Relaxed structures from a DFT study of these cases:
- a single Ir adatom on bare TaC(100)
- a 2-atom Ir cluster on bare TaC(100)
- a 3-atom Ir cluster on bare TaC(100)
- a 4-atom Ir cluster on bare TaC(100)
- a 5-atom Ir cluster on bare TaC(100)
- a 6-atom Ir cluster on bare TaC(100)

They can include metastable forms and reference structures, such as a clean host or a free molecule. Learned potentials proposed many of the starting structures, and made any amorphous part.

A slab (C52Ir6Ta52), relaxed in RPBE with the first 52 atoms held:
110
Lattice="11.3545 0 0 0 11.3545 0 0 0 25.2" pbc="T T F"
C 0 0 2
Ta 2.184 0.437 2
C 4.367 0.873 2
Ta 6.551 1.31 2
C 8.734 1.747 2
Ta 10.918 2.184 2
C 1.747 2.62 2
Ta 3.93 3.057 2
C 6.114 3.494 2
Ta 8.298 3.93 2
C 10.481 4.367 2
Ta 1.31 4.804 2
C 3.494 5.24 2
Ta 5.677 5.677 2
C 7.861 6.114 2
Ta 10.044 6.551 2
C 0.873 6.987 2
Ta 3.057 7.424 2
C 5.24 7.861 2
Ta 7.424 8.298 2
C 9.608 8.734 2
Ta 0.437 9.171 2
C 2.62 9.608 2
Ta 4.804 10.044 2
C 6.987 10.481 2
Ta 9.171 10.918 2
Ta 0 0 4.227
C 2.184 0.437 4.227
Ta 4.367 0.873 4.227
C 6.551 1.31 4.227
Ta 8.734 1.747 4.227
C 10.918 2.184 4.227
Ta 1.747 2.62 4.227
C 3.93 3.057 4.227
Ta 6.114 3.494 4.227
C 8.298 3.93 4.227
Ta 10.481 4.367 4.227
C 1.31 4.804 4.227
Ta 3.494 5.24 4.227
C 5.677 5.677 4.227
Ta 7.861 6.114 4.227
C 10.044 6.551 4.227
Ta 0.873 6.987 4.227
C 3.057 7.424 4.227
Ta 5.24 7.861 4.227
C 7.424 8.298 4.227
Ta 9.608 8.734 4.227
C 0.437 9.171 4.227
Ta 2.62 9.608 4.227
C 4.804 10.044 4.227
Ta 6.987 10.481 4.227
C 9.171 10.918 4.227
Ta 6.539 1.314 6.407
Ta 10.939 2.186 6.431
Ta 3.908 3.051 6.436
Ta 8.304 3.955 6.421
Ta 5.67 5.681 6.418
Ta 7.436 8.282 6.419
Ta 4.79 10.036 6.426
Ta 9.179 10.91 6.4
C 11.342 0.007 6.533
Ta 2.173 0.427 6.534
C 4.37 0.871 6.517
C 8.732 1.753 6.5
C 1.747 2.616 6.545
C 6.11 3.495 6.503
C 10.476 4.361 6.539
Ta 1.312 4.799 6.508
C 3.502 5.23 6.54
C 7.857 6.114 6.528
Ta 10.048 6.556 6.514
C 0.874 6.988 6.479
Ta 3.056 7.417 6.486
C 5.25 7.859 6.526
C 9.601 8.741 6.537
Ta 0.441 9.185 6.516
C 2.631 9.608 6.525
C 6.985 10.481 6.504
Ta 4.426 0.898 8.634
Ta 8.706 1.75 8.584
Ta 6.128 3.493 8.595
C 1.323 4.77 8.616
C 10.02 6.548 8.625
C 3.098 7.431 8.603
C 0.42 9.177 8.626
Ta 6.981 10.488 8.59
Ta 11.265 0.024 8.732
C 2.227 0.467 8.701
Ta 1.76 2.626 8.739
Ta 10.436 4.307 8.736
Ta 3.562 5.21 8.748
Ta 7.842 6.107 8.668
Ta 0.884 6.981 8.666
Ta 5.272 7.86 8.666
Ta 9.531 8.768 8.741
C 6.559 1.312 8.791
C 10.892 2.176 8.78
C 3.956 3.058 8.791
C 8.294 3.922 8.8
C 5.696 5.662 8.79
C 7.41 8.311 8.795
Ta 2.717 9.612 8.759
C 4.828 10.051 8.768
C 9.146 10.933 8.765
Ir 1.218 5.033 10.541
Ir 2.811 7.341 10.546
Ir 1.835 -0.001 10.557
Ir 10.326 6.704 10.567
Ir 0.468 9.013 10.581
Ir 0.881 7.02 12.274

A slab (C52Ir6Ta52), relaxed in PBEsol with the first 52 atoms held:
110
Lattice="11.3545 0 0 0 11.3545 0 0 0 25.2" pbc="T T F"
C 0 0 2
Ta 2.184 0.437 2
C 4.367 0.873 2
Ta 6.551 1.31 2
C 8.734 1.747 2
Ta 10.918 2.184 2
C 1.747 2.62 2
Ta 3.93 3.057 2
C 6.114 3.494 2
Ta 8.298 3.93 2
C 10.481 4.367 2
Ta 1.31 4.804 2
C 3.494 5.24 2
Ta 5.677 5.677 2
C 7.861 6.114 2
Ta 10.044 6.551 2
C 0.873 6.987 2
Ta 3.057 7.424 2
C 5.24 7.861 2
Ta 7.424 8.298 2
C 9.608 8.734 2
Ta 0.437 9.171 2
C 2.62 9.608 2
Ta 4.804 10.044 2
C 6.987 10.481 2
Ta 9.171 10.918 2
Ta 0 0 4.227
C 2.184 0.437 4.227
Ta 4.367 0.873 4.227
C 6.551 1.31 4.227
Ta 8.734 1.747 4.227
C 10.918 2.184 4.227
Ta 1.747 2.62 4.227
C 3.93 3.057 4.227
Ta 6.114 3.494 4.227
C 8.298 3.93 4.227
Ta 10.481 4.367 4.227
C 1.31 4.804 4.227
Ta 3.494 5.24 4.227
C 5.677 5.677 4.227
Ta 7.861 6.114 4.227
C 10.044 6.551 4.227
Ta 0.873 6.987 4.227
C 3.057 7.424 4.227
Ta 5.24 7.861 4.227
C 7.424 8.298 4.227
Ta 9.608 8.734 4.227
C 0.437 9.171 4.227
Ta 2.62 9.608 4.227
C 4.804 10.044 4.227
Ta 6.987 10.481 4.227
C 9.171 10.918 4.227
Ta 6.539 1.314 6.371
Ta 10.94 2.186 6.394
Ta 3.908 3.05 6.398
Ta 8.303 3.956 6.385
Ta 5.67 5.681 6.383
C 0.875 6.988 6.427
Ta 3.057 7.417 6.439
Ta 7.436 8.281 6.384
Ta 4.793 10.036 6.387
Ta 9.177 10.911 6.367
C 11.342 0.008 6.483
Ta 2.173 0.427 6.486
C 4.37 0.87 6.47
C 8.732 1.754 6.455
C 1.747 2.616 6.498
C 6.108 3.495 6.459
C 10.476 4.361 6.49
Ta 1.312 4.799 6.46
C 3.503 5.23 6.49
C 7.857 6.114 6.48
Ta 10.048 6.555 6.464
C 5.251 7.859 6.478
C 9.601 8.741 6.487
Ta 0.443 9.186 6.468
C 2.633 9.609 6.476
C 6.985 10.48 6.459
Ta 8.707 1.751 8.51
Ta 6.128 3.494 8.52
C 1.324 4.767 8.54
C 10.016 6.548 8.546
C 3.103 7.431 8.524
Ta 6.981 10.487 8.516
Ta 11.26 0.026 8.64
C 2.232 0.473 8.63
Ta 4.425 0.897 8.552
Ta 1.76 2.627 8.645
Ta 10.438 4.308 8.645
Ta 7.843 6.107 8.584
Ta 0.884 6.982 8.571
Ta 5.271 7.86 8.582
Ta 9.529 8.768 8.648
C 0.413 9.174 8.55
C 6.558 1.312 8.698
C 10.892 2.176 8.696
C 3.955 3.059 8.702
C 8.296 3.924 8.708
Ta 3.561 5.211 8.654
C 5.695 5.663 8.702
C 7.41 8.311 8.705
Ta 2.722 9.607 8.661
C 4.828 10.05 8.682
C 9.147 10.932 8.68
Ir 1.208 5.065 10.428
Ir 2.781 7.339 10.429
Ir 1.799 11.296 10.432
Ir 10.35 6.72 10.45
Ir 0.495 8.992 10.472
Ir 0.882 7.024 12.114
